Relaxed structures from a DFT study of an O vacancy near the interface of amorphous Al2O3 on amorphous InGaZnO4

They can include metastable forms and reference structures, such as a clean host or a free molecule. Learned potentials proposed many of the starting structures, and made any amorphous part.

A reaction's end (Al52Ga20HIn20O157Zn20, charge +1), relaxed in r2SCAN:
270
Lattice="11 0 0 0 11 0 0 0 25.6374" pbc="T T T"
Ga 8.386 3.768 0.146
In 2.578 3.877 0.492
O 7.227 9.432 0.45
O 5.655 7.038 0.554
Zn 6.745 0.234 0.702
Zn 3.611 0.508 0.741
O 9.07 5.374 0.943
O 1.273 7.73 0.858
Ga 5.649 5.197 1.102
In 3.607 7.458 1.105
O 5.761 3.193 1.159
In 9.064 8.811 1.222
In 0.054 6.076 1.34
O 3.789 5.343 1.378
O 0.233 0.797 1.534
O 3.262 9.673 1.533
O 8.979 2.728 1.564
Zn 10.898 2.785 1.607
O 2.961 2.163 1.658
Zn 1.38 9.602 1.756
O 5.392 0.35 2.139
O 0.858 4.314 2.254
Ga 5.738 2.087 2.577
O 9.577 7.312 2.717
O 8.708 10.409 2.654
Zn 8.432 5.613 2.829
O 6.404 5.522 2.861
Ga 10.318 0.199 3.024
O 4.377 7.686 3.094
O 0.387 9.632 3.433
In 4.305 9.862 3.428
Ga 2.854 1.98 3.462
Zn 8.778 2.775 3.493
O 1.123 6.67 3.509
O 7.099 1.893 3.795
O 4.582 2.674 3.912
Zn 5.001 4.696 4.035
Ga 1.332 4.798 3.988
Ga 10.769 7.868 4.002
O 2.881 0.278 4.089
O 9.233 4.474 4.23
O 10.082 1.458 4.317
Zn 2.934 7.072 4.285
In 6.115 7.364 4.325
O 1.681 2.932 4.449
O 6.11 9.451 4.384
In 7.595 10.896 4.466
O 3.185 5.155 4.567
Zn 1.595 10.096 4.973
O 2.997 8.778 5.14
O 7.922 6.945 5.189
Ga 5.704 2.352 5.528
O 6.178 4.155 5.54
Zn 0.055 2.696 5.605
O 0.774 4.824 5.838
O 10.774 8.041 5.785
O 8.941 10.12 5.856
In 8.268 4.99 5.963
O 6.683 0.931 6.118
O 5.067 6.764 6.09
In 2.725 3.933 6.331
O 4.099 2.224 6.556
In 8.764 8.199 6.741
O 0.992 10.641 6.748
Zn 0.328 6.424 6.77
In 3.949 8.242 6.957
Zn 2.735 0.814 7.085
O 9.697 2.476 7.088
In 9.946 0.356 7.178
O 1.44 2.439 7.17
Zn 5.618 5.324 7.362
O 9.465 6.216 7.42
O 4.206 10.324 7.376
O 1.851 7.514 7.606
O 7.427 4.421 7.798
O 7.01 8.776 7.835
Ga 0.916 9.111 7.817
In 6.362 10.801 7.822
O 3.94 4.443 7.966
In 8.014 2.541 8.529
Ga 4.321 2.668 8.508
O 10.184 8.908 8.451
O 8.341 0.348 8.554
O 5.997 1.883 8.655
In 0.217 3.043 8.76
Zn 8.527 5.512 9.029
O 3.268 1.124 9.089
O 4.212 8.256 9.095
O 10.851 0.976 9.286
O 5.905 6.037 9.268
O 1.945 9.67 9.332
Ga 3.849 10.145 9.283
O 9.445 3.819 9.636
Zn 2.256 7.521 9.592
In 6.307 8.081 9.663
Zn 1.565 0.473 9.97
O 1.632 3.885 10.008
O 5.611 10.411 9.968
Ga 9.985 7.944 10.066
O 8.314 7.08 10.209
O 4.481 3.371 10.367
Ga 4.681 5.236 10.354
O 0.46 6.924 10.381
In 9.291 0.232 10.518
Zn 5.94 1.447 10.579
O 7.876 1.793 10.703
O 3.173 6.337 10.794
Ga 2.821 2.977 11.171
O 9.746 9.364 11.273
O 2.065 1.366 11.575
In 1.193 5.325 11.606
In 9.139 3.087 11.699
O 3.42 9.331 11.77
O 5.405 5.885 12.023
Zn 7.493 6.383 11.98
Ga 4.223 7.475 11.969
O 5.931 8.411 11.977
Zn 5.095 10.308 12.214
O 5.14 1.23 12.287
O 10.966 3.659 12.305
O 10.062 1.02 12.441
O 8.113 4.679 12.474
O 2.794 4.153 12.566
Ga 0.862 1.248 12.928
Ga 9.821 8.937 13.076
O 8.323 7.785 13.251
Ga 2.316 9.145 13.265
Zn 4.333 4.837 13.425
O 0.568 8.295 13.379
O 3.247 7.376 13.497
O 0.582 5.618 13.639
Ga 5.952 2.017 13.687
O 7.818 2.212 13.756
Ga 6.702 8.468 13.791
O 1.509 10.768 13.83
O 5.871 3.821 14.031
O 6.303 10.23 14.039
Al 0.04 4.007 14.101
Al 7.724 4.098 14.091
O 0.715 2.349 14.365
O 9.538 10.027 14.531
Al 0.672 7.013 14.614
In 9.345 1.151 14.786
O 9.404 3.831 14.877
O 7.443 5.622 15.05
O 3.095 9.271 15.079
O 5.732 7.639 15.228
O 4.124 5.713 15.32
Al 3.643 7.543 15.301
O 5.356 1.47 15.389
O 10.221 7.296 15.56
Al 1.909 10.475 15.577
O 1.979 6.801 15.735
Al 6.23 10.955 15.651
O 3.052 3.397 15.765
Al 5.813 5.737 15.841
O 0.674 4.271 16
Al 2.455 5.061 16.04
Al 8.671 6.528 16.001
Al 9.831 9.036 15.996
Al 1.367 2.523 16.076
O 7.872 0.346 16.219
O 2.211 1.009 16.294
O 8.197 8.288 16.316
Al 4.601 2.797 16.378
O 0.453 9.723 16.363
O 10.506 1.926 16.571
Al 9.78 3.625 16.71
O 5.737 4.147 16.793
O 5.557 9.787 16.775
Al 6.53 8.253 16.92
O 8.939 5.212 17.178
O 8.064 2.865 17.254
O 3.969 7.709 17.253
O 6.652 6.426 17.387
Al 7.292 4.399 17.628
O 2.73 10.204 17.718
Al 7.914 1.199 17.77
O 2.508 5.236 17.814
Al 4.195 9.361 17.802
O 4.274 1.964 17.889
O 1.533 2.629 18.05
Al 2.625 1.082 18.127
Al 0.989 9.633 18.078
Al 2.731 6.91 18.267
O 1.376 7.978 18.525
O 6.491 0.57 18.627
Al 10.877 1.844 18.637
O 10.302 3.575 18.566
O 10.214 9.141 18.591
Al 1.172 4.345 18.657
O 6.799 8.551 18.693
O 0.868 0.271 18.835
O 9.314 0.876 18.793
O 0.131 5.773 18.949
Al 7.251 6.846 19.133
Al 9.481 5.098 19.347
Al 10.721 7.479 19.282
Al 5.105 1.539 19.415
O 7.532 4.771 19.354
O 8.973 6.881 19.38
O 4.6 9.397 19.584
Al 9.514 10.357 19.662
Al 6.424 10.017 19.758
O 3.371 0.909 19.875
O 3.494 6.788 19.871
O 1.938 4.278 20.314
O 5.981 6.426 20.303
O 5.987 2.854 20.36
O 0.467 1.989 20.489
O 8.027 10.21 20.511
Al 4.887 7.808 20.64
Al 1.005 0.272 20.72
Al 6.157 4.675 20.745
O 2.073 9.799 20.783
O 5.618 0.39 20.882
Al 3.767 10.466 20.919
Al 3.003 5.518 20.99
O 0.151 7.518 21
O 10.477 10.436 21.093
O 9.742 4.859 21.159
O 6.242 8.797 21.413
Al 1.339 3.098 21.488
O 4.413 4.6 21.568
Al 6.541 1.745 21.697
Al 1.736 8.2 21.657
O 3.683 8.339 21.907
Al 0.138 5.918 21.981
O 1.957 6.376 22.113
Al 7.638 9.581 22.101
O 8.242 2.211 22.206
Al 8.777 3.948 22.339
O 7.197 4.794 22.266
O 2.743 2.5 22.447
O 1.079 0.465 22.562
O 0.596 4.147 22.669
O 3.897 10.943 22.721
Al 10.7 10.242 22.846
Al 4.169 3.436 22.885
O 9.111 9.107 22.993
O 7.102 0.061 23.08
O 5.624 2.423 23.061
O 0.88 8.833 23.194
Al 2.556 0.933 23.289
O 5.141 6.418 23.43
O 10.339 6.36 23.523
Al 4.286 7.881 23.477
Al 8.417 1.25 23.749
Al 6.652 5.704 23.698
Al 5.372 10.818 23.694
Al 9.281 7.623 23.931
O 9.977 0.473 24.112
O 9.297 3.85 24.072
O 5.444 9.102 24.114
O 7.617 7.149 24.211
Al 0.067 4.164 24.326
O 4.091 3.531 24.649
O 3.084 7.979 24.713
Al 1.424 8.396 24.809
O 2.238 0.78 24.968
Al 5.731 2.667 24.985
O 5.178 0.833 25.125
O 7.508 1.934 25.107
O 6.698 4.547 25.074
Al 6.485 8.165 25.19
Al 0.468 0.878 25.331
O 0.432 2.678 25.277
O 1.099 5.179 25.328
O 0.605 9.947 25.459
H 10.686 9.584 25.58

A reaction's end (Al52Ga20HIn20O157Zn20, charge +1), relaxed in r2SCAN:
270
Lattice="11 0 0 0 11 0 0 0 25.6374" pbc="T T T"
Ga 8.399 3.795 0.189
O 7.575 9.497 0.211
O 0.243 9.876 0.174
In 2.613 3.932 0.492
O 5.758 7.175 0.627
Zn 6.901 0.227 0.737
Zn 3.53 0.532 0.691
O 1.357 7.737 0.943
O 9.087 5.381 1.019
Ga 5.71 5.279 1.077
In 3.647 7.529 1.064
In 9.385 9.108 1.095
O 5.777 3.209 1.173
O 3.853 5.41 1.286
In 0.08 6.099 1.293
O 3.026 2.18 1.637
O 9.062 2.725 1.56
Zn 10.979 2.863 1.565
O 3.306 9.776 1.578
O 0.341 0.918 1.678
Zn 1.426 9.698 1.833
O 0.965 4.373 2.217
O 5.764 0.279 2.355
O 9.653 7.54 2.518
O 8.767 10.609 2.473
Ga 5.816 2.113 2.584
O 6.421 5.544 2.849
Zn 8.46 5.782 2.877
Ga 10.349 0.307 3.099
O 4.326 7.695 3.073
Ga 2.852 2.019 3.449
Zn 8.86 2.89 3.477
O 1.055 6.697 3.542
O 0.379 9.717 3.474
In 4.268 9.87 3.484
O 7.195 2.051 3.795
O 4.602 2.671 3.891
Zn 5.009 4.691 3.986
Ga 1.358 4.847 3.981
Ga 10.737 7.956 3.966
O 2.87 0.326 4.098
O 9.34 4.573 4.221
Zn 2.879 7.105 4.239
In 7.381 10.916 4.177
In 6.054 7.323 4.315
O 1.682 2.991 4.432
O 10.116 1.485 4.477
O 3.213 5.194 4.541
O 6.023 9.388 4.461
O 7.938 6.916 5.035
Zn 1.59 10.169 5.034
O 2.941 8.806 5.105
Ga 5.684 2.416 5.534
O 6.179 4.21 5.52
O 8.798 10.07 5.498
Zn 0.116 2.958 5.675
O 10.68 8.097 5.75
O 6.573 0.893 5.95
O 0.847 4.935 5.862
In 8.286 4.995 5.955
O 5.043 6.815 6.118
In 2.78 4.039 6.376
In 9.772 0.563 6.522
O 4.107 2.311 6.586
In 8.694 8.246 6.631
O 0.835 10.75 6.724
Zn 0.295 6.533 6.774
In 3.865 8.287 6.934
O 9.687 2.65 7.009
Zn 2.693 0.93 7.126
O 1.461 2.548 7.199
O 4.118 10.389 7.305
Zn 5.641 5.4 7.387
O 9.419 6.29 7.395
O 1.743 7.684 7.612
In 6.335 10.822 7.686
O 7.419 4.451 7.785
O 7.027 8.812 7.8
Ga 0.81 9.298 7.905
O 3.985 4.506 8.012
O 8.417 0.422 8.163
In 8.058 2.568 8.513
O 6.049 1.889 8.635
Ga 4.379 2.717 8.559
O 10.099 9.019 8.575
In 0.228 3.057 8.829
Zn 8.525 5.521 9.03
O 4.181 8.32 9.047
O 3.302 1.168 9.116
Ga 3.854 10.214 9.22
O 5.913 6.106 9.276
O 1.935 9.761 9.356
O 10.931 1.093 9.487
O 9.419 3.812 9.649
Zn 2.246 7.59 9.585
In 6.292 8.144 9.659
O 5.673 10.399 9.811
O 1.688 3.897 10.019
In 9.325 10.961 10.033
Zn 1.622 0.518 10.121
Ga 9.979 7.9 10.112
O 8.307 7.072 10.221
O 4.525 3.418 10.38
Ga 4.689 5.283 10.358
O 0.476 6.915 10.365
Zn 6.075 1.285 10.552
O 8.027 1.538 10.587
O 3.194 6.404 10.772
Ga 2.874 3.001 11.204
O 9.757 9.369 11.277
In 1.2 5.324 11.604
O 2.161 1.396 11.7
In 9.166 2.862 11.735
O 3.385 9.364 11.815
O 5.432 5.928 12.027
Zn 7.527 6.288 11.97
Ga 4.22 7.512 11.972
O 5.896 8.484 11.951
O 5.197 1.228 12.237
O 10.945 3.673 12.26
O 8.107 4.545 12.405
Zn 5.005 10.329 12.377
O 2.835 4.229 12.544
O 10.098 1.058 12.73
Ga 0.917 1.265 13.035
Ga 9.798 8.946 13.082
O 8.305 7.757 13.207
Ga 2.29 9.129 13.311
Zn 4.346 4.898 13.439
O 0.548 8.278 13.394
O 3.258 7.364 13.507
O 0.602 5.602 13.648
Ga 5.917 2.039 13.684
O 7.774 2.185 13.752
Ga 6.691 8.438 13.761
O 1.513 10.75 13.904
O 5.863 3.841 14.035
Al 0.048 3.991 14.051
Al 7.74 4.062 14.062
O 6.249 10.192 14.056
O 0.955 2.499 14.351
Al 0.662 6.99 14.63
O 9.486 9.949 14.573
In 9.308 1.087 14.777
O 9.431 3.797 14.847
O 7.466 5.583 15.041
O 3.111 9.245 15.107
O 5.745 7.611 15.225
O 4.126 5.702 15.349
Al 3.648 7.517 15.32
O 5.316 1.452 15.376
O 10.214 7.244 15.581
Al 1.929 10.442 15.642
O 1.976 6.788 15.746
Al 6.189 10.934 15.658
O 3.064 3.405 15.836
Al 5.828 5.686 15.832
Al 8.663 6.488 16.032
Al 9.829 8.978 16.024
Al 1.398 2.525 16.093
O 0.657 4.27 16.11
Al 2.444 5.056 16.083
O 7.829 0.318 16.218
O 2.228 0.995 16.319
Al 4.596 2.768 16.409
O 8.199 8.242 16.36
O 0.453 9.67 16.383
O 10.529 1.885 16.509
Al 9.826 3.596 16.684
O 5.749 4.103 16.795
O 5.544 9.758 16.795
Al 6.521 8.218 16.925
O 8.08 2.818 17.245
O 8.942 5.163 17.196
O 3.969 7.674 17.285
O 6.653 6.387 17.383
Al 7.3 4.339 17.628
O 2.718 10.161 17.716
Al 7.901 1.161 17.77
Al 4.189 9.324 17.827
O 4.279 1.925 17.919
O 2.512 5.222 17.856
Al 2.62 1.047 18.148
O 1.534 2.584 18.078
Al 0.974 9.579 18.096
Al 2.742 6.884 18.32
Al 10.878 1.799 18.641
O 10.304 3.525 18.555
O 1.374 7.938 18.575
O 10.199 9.088 18.605
O 6.485 0.539 18.655
Al 1.167 4.307 18.66
O 6.77 8.506 18.711
O 0.862 0.214 18.848
O 9.314 0.823 18.771
O 0.13 5.729 19.011
Al 7.231 6.797 19.141
Al 9.466 5.039 19.326
Al 10.707 7.438 19.321
Al 5.094 1.497 19.448
O 7.5 4.721 19.356
O 8.956 6.828 19.388
O 4.573 9.356 19.614
Al 9.485 10.311 19.661
Al 6.398 9.975 19.769
O 3.354 0.863 19.898
O 3.5 6.742 19.921
O 1.949 4.223 20.333
O 5.979 6.388 20.344
O 5.964 2.806 20.414
O 0.453 1.936 20.479
O 7.997 10.187 20.519
Al 0.972 0.218 20.727
Al 4.871 7.768 20.688
Al 6.152 4.629 20.764
O 5.589 0.341 20.908
O 2.052 9.76 20.857
Al 2.994 5.473 21.034
O 0.12 7.497 21.047
Al 3.752 10.429 20.961
O 9.722 4.764 21.119
O 10.441 10.39 21.096
O 6.22 8.765 21.446
Al 1.344 3.018 21.482
O 4.408 4.561 21.633
Al 6.541 1.679 21.733
Al 1.692 8.167 21.752
Al 0.122 5.818 21.92
O 3.666 8.308 21.961
O 1.92 6.328 22.133
Al 7.605 9.576 22.117
O 8.228 2.208 22.222
O 7.172 4.771 22.303
Al 8.772 3.946 22.366
O 2.723 2.424 22.494
O 1.007 0.45 22.558
O 0.577 4.054 22.646
O 3.876 10.916 22.78
Al 4.16 3.35 22.904
Al 10.626 10.23 22.861
O 9.078 9.082 22.977
O 7.087 0.083 23.081
O 5.606 2.326 23.114
Al 2.478 0.847 23.32
O 0.79 8.847 23.311
O 10.212 6.165 23.388
O 5.071 6.438 23.566
Al 4.267 7.943 23.557
Al 6.605 5.72 23.7
Al 5.367 10.853 23.745
Al 8.416 1.289 23.775
Al 9.297 7.526 23.785
O 9.293 3.729 24.113
O 7.615 7.135 24.145
O 9.932 0.447 24.15
O 5.484 9.134 24.174
Al 0.074 4.056 24.304
O 4.089 3.47 24.668
O 3.028 8.185 24.752
O 2.108 0.488 24.974
Al 5.721 2.628 25.042
Al 1.337 8.614 24.974
O 6.717 4.592 25.111
O 5.179 0.795 25.243
O 7.493 1.918 25.156
Al 6.612 8.207 25.175
O 0.489 2.581 25.26
O 1.06 5.131 25.293
Al 0.371 0.761 25.439
H 9.848 7.827 25.364

A reaction's end (Al52Ga20HIn20O157Zn20, charge +1), relaxed in r2SCAN:
270
Lattice="11 0 0 0 11 0 0 0 25.6374" pbc="T T T"
O 0.386 9.896 0.144
Ga 8.383 3.757 0.187
O 7.462 9.506 0.19
In 2.574 3.91 0.488
O 5.727 7.12 0.606
Zn 3.573 0.503 0.718
Zn 6.953 0.219 0.798
O 1.368 7.684 0.93
In 9.35 8.866 0.911
O 9.024 5.342 1.026
Ga 5.691 5.238 1.074
In 3.632 7.492 1.082
O 5.778 3.194 1.166
O 3.824 5.372 1.274
In 0.001 6.117 1.316
O 9.083 2.684 1.544
O 3.043 2.168 1.649
Zn 10.985 2.83 1.637
O 3.296 9.742 1.591
O 0.355 0.904 1.694
Zn 1.409 9.61 1.846
O 0.987 4.391 2.151
O 5.708 0.258 2.351
O 8.736 10.483 2.367
Ga 5.763 2.091 2.576
O 9.604 7.429 2.619
O 6.394 5.516 2.854
Zn 8.434 5.743 2.909
Ga 10.287 0.208 3.016
O 4.314 7.659 3.086
Ga 2.817 1.993 3.451
Zn 8.845 2.837 3.464
O 0.359 9.667 3.478
In 4.243 9.844 3.497
O 1.058 6.682 3.562
O 7.178 2.001 3.744
O 4.573 2.65 3.902
Zn 5.009 4.661 3.998
Ga 1.367 4.838 3.954
Ga 10.711 7.921 3.997
O 2.859 0.315 4.129
In 7.367 10.866 4.112
O 9.341 4.508 4.232
Zn 2.876 7.081 4.263
In 6.042 7.294 4.318
O 10.076 1.403 4.405
O 1.606 2.978 4.378
O 3.21 5.157 4.543
O 6.003 9.357 4.466
Zn 1.555 10.155 5.022
O 7.898 6.852 5.084
O 2.918 8.793 5.111
Ga 5.654 2.38 5.532
O 6.18 4.163 5.526
O 8.759 10.016 5.459
Zn 0.083 2.979 5.652
O 10.673 8.094 5.786
O 6.555 0.859 5.91
O 0.854 4.935 5.856
In 8.292 4.928 5.971
O 5.012 6.798 6.123
In 9.734 0.554 6.419
In 2.766 4.044 6.391
O 4.08 2.301 6.592
In 8.668 8.207 6.617
O 0.807 10.752 6.718
Zn 0.293 6.519 6.786
O 9.635 2.65 6.93
In 3.849 8.285 6.936
Zn 2.661 0.928 7.124
O 1.43 2.549 7.186
O 4.103 10.391 7.299
Zn 5.638 5.397 7.386
O 9.422 6.266 7.407
O 1.732 7.687 7.626
In 6.328 10.806 7.653
O 7.398 4.443 7.804
O 7.032 8.805 7.811
Ga 0.794 9.3 7.895
O 3.987 4.499 8.015
O 8.422 0.418 8.098
In 8.059 2.547 8.48
O 6.05 1.868 8.616
Ga 4.385 2.71 8.554
O 10.093 9.034 8.611
In 0.241 3.05 8.843
Zn 8.519 5.51 9.033
O 4.172 8.331 9.049
O 3.291 1.175 9.127
Ga 3.848 10.229 9.208
O 5.909 6.118 9.277
O 1.925 9.774 9.351
O 10.933 1.113 9.553
O 9.412 3.782 9.619
Zn 2.252 7.621 9.593
In 6.283 8.151 9.665
O 5.671 10.395 9.796
In 9.337 10.9 9.934
O 1.725 3.898 10
Ga 9.981 7.89 10.135
Zn 1.621 0.506 10.168
O 8.314 7.059 10.231
O 4.554 3.417 10.374
Ga 4.699 5.285 10.364
O 0.492 6.927 10.378
Zn 6.094 1.261 10.537
O 8.049 1.475 10.563
O 3.204 6.418 10.775
Ga 2.902 2.994 11.187
O 9.763 9.375 11.285
In 1.26 5.345 11.583
O 2.174 1.411 11.733
In 9.157 2.822 11.699
O 3.382 9.38 11.833
O 5.442 5.937 12.03
Zn 7.532 6.272 11.971
Ga 4.225 7.523 11.983
O 5.894 8.498 11.955
O 5.227 1.235 12.234
O 10.931 3.714 12.151
O 8.13 4.527 12.4
Zn 5.009 10.34 12.387
O 2.866 4.234 12.52
O 10.139 1.138 12.81
Ga 0.961 1.313 13.101
Ga 9.804 8.937 13.081
O 8.31 7.748 13.205
Ga 2.29 9.148 13.329
Zn 4.356 4.906 13.448
O 0.561 8.277 13.402
O 3.263 7.369 13.517
Ga 5.936 2.049 13.685
O 0.647 5.58 13.667
O 7.794 2.201 13.789
Ga 6.702 8.445 13.76
Al 10.985 3.996 13.896
O 1.517 10.776 13.94
O 5.875 3.85 14.029
Al 7.758 4.072 14.067
O 6.266 10.202 14.057
O 0.986 2.631 14.367
Al 0.684 6.982 14.634
O 9.49 9.941 14.568
In 9.316 1.078 14.806
O 9.476 3.876 14.851
O 7.471 5.591 15.041
O 3.113 9.255 15.112
O 5.755 7.625 15.225
Al 3.664 7.53 15.326
O 5.325 1.462 15.374
O 4.144 5.714 15.357
O 10.229 7.24 15.574
Al 1.943 10.454 15.677
Al 6.202 10.946 15.659
Al 5.842 5.697 15.845
O 1.991 6.79 15.759
O 3.067 3.424 15.861
Al 8.68 6.484 16.026
Al 9.839 8.975 16.018
Al 1.387 2.558 16.13
Al 2.489 5.078 16.127
O 7.843 0.31 16.23
O 2.221 1.025 16.323
Al 4.603 2.774 16.414
O 0.693 4.292 16.432
O 8.214 8.236 16.36
O 0.452 9.682 16.394
O 10.531 1.908 16.476
Al 9.844 3.614 16.707
O 5.76 4.108 16.799
O 5.554 9.773 16.792
Al 6.532 8.231 16.923
O 8.087 2.818 17.23
O 8.936 5.17 17.206
O 3.983 7.703 17.283
O 6.649 6.4 17.39
Al 7.31 4.333 17.635
O 2.718 10.178 17.7
Al 7.919 1.166 17.776
Al 4.201 9.352 17.827
O 4.289 1.925 17.918
O 2.597 5.252 17.893
O 1.532 2.563 18.133
Al 0.971 9.593 18.108
Al 2.624 1.061 18.16
Al 2.765 6.919 18.327
Al 1.133 4.346 18.513
O 10.264 3.515 18.606
O 1.379 7.951 18.57
O 10.202 9.098 18.618
O 6.501 0.546 18.654
Al 10.889 1.818 18.719
O 6.784 8.524 18.705
O 9.329 0.832 18.784
O 0.867 0.216 18.877
O 0.104 5.747 18.974
Al 7.231 6.817 19.139
Al 9.458 5.056 19.343
Al 10.705 7.449 19.308
Al 5.109 1.501 19.446
O 7.513 4.715 19.364
O 8.951 6.843 19.407
O 4.585 9.371 19.61
Al 9.504 10.323 19.68
Al 6.416 9.984 19.772
O 3.367 0.873 19.901
O 3.502 6.783 19.931
O 1.88 4.283 20.303
O 5.979 6.391 20.331
O 5.98 2.806 20.411
O 0.44 1.932 20.524
O 8.013 10.197 20.53
Al 4.882 7.779 20.689
Al 0.992 0.218 20.752
Al 6.149 4.632 20.753
O 5.602 0.345 20.901
O 2.075 9.768 20.852
Al 2.99 5.479 20.993
O 0.151 7.49 21.03
Al 3.774 10.442 20.964
O 10.462 10.388 21.116
O 9.71 4.845 21.181
O 6.237 8.766 21.43
Al 1.353 3.056 21.452
O 4.398 4.559 21.588
Al 6.534 1.68 21.743
Al 1.721 8.182 21.748
Al 0.17 5.828 21.862
O 3.677 8.316 21.961
O 1.944 6.327 22.14
Al 7.62 9.563 22.119
O 8.238 2.18 22.238
O 7.173 4.755 22.289
Al 8.754 3.911 22.356
O 2.723 2.456 22.469
O 1.042 0.451 22.576
O 0.569 4.074 22.649
O 3.907 10.937 22.772
Al 4.16 3.381 22.896
Al 10.661 10.239 22.882
O 9.096 9.1 22.99
O 7.077 0.065 23.088
O 5.612 2.369 23.11
Al 2.518 0.878 23.314
O 0.843 8.86 23.3
O 5.08 6.399 23.52
O 10.405 6.414 23.474
Al 4.26 7.892 23.544
Al 6.617 5.7 23.694
Al 8.407 1.221 23.783
Al 5.369 10.812 23.776
Al 9.293 7.688 24.03
O 9.316 3.812 24.094
O 7.625 7.119 24.142
O 5.456 9.088 24.143
O 9.963 0.457 24.161
H 0.075 6.128 24.171
Al 0.091 3.87 24.302
O 4.059 3.471 24.662
O 3.042 8.121 24.752
O 2.195 0.55 24.973
Al 5.719 2.627 25.027
Al 1.381 8.624 24.973
O 7.518 1.939 25.139
O 6.699 4.561 25.088
O 5.205 0.798 25.24
O 0.89 5.162 25.203
Al 6.567 8.183 25.175
O 0.572 2.542 25.311
Al 0.453 0.715 25.474
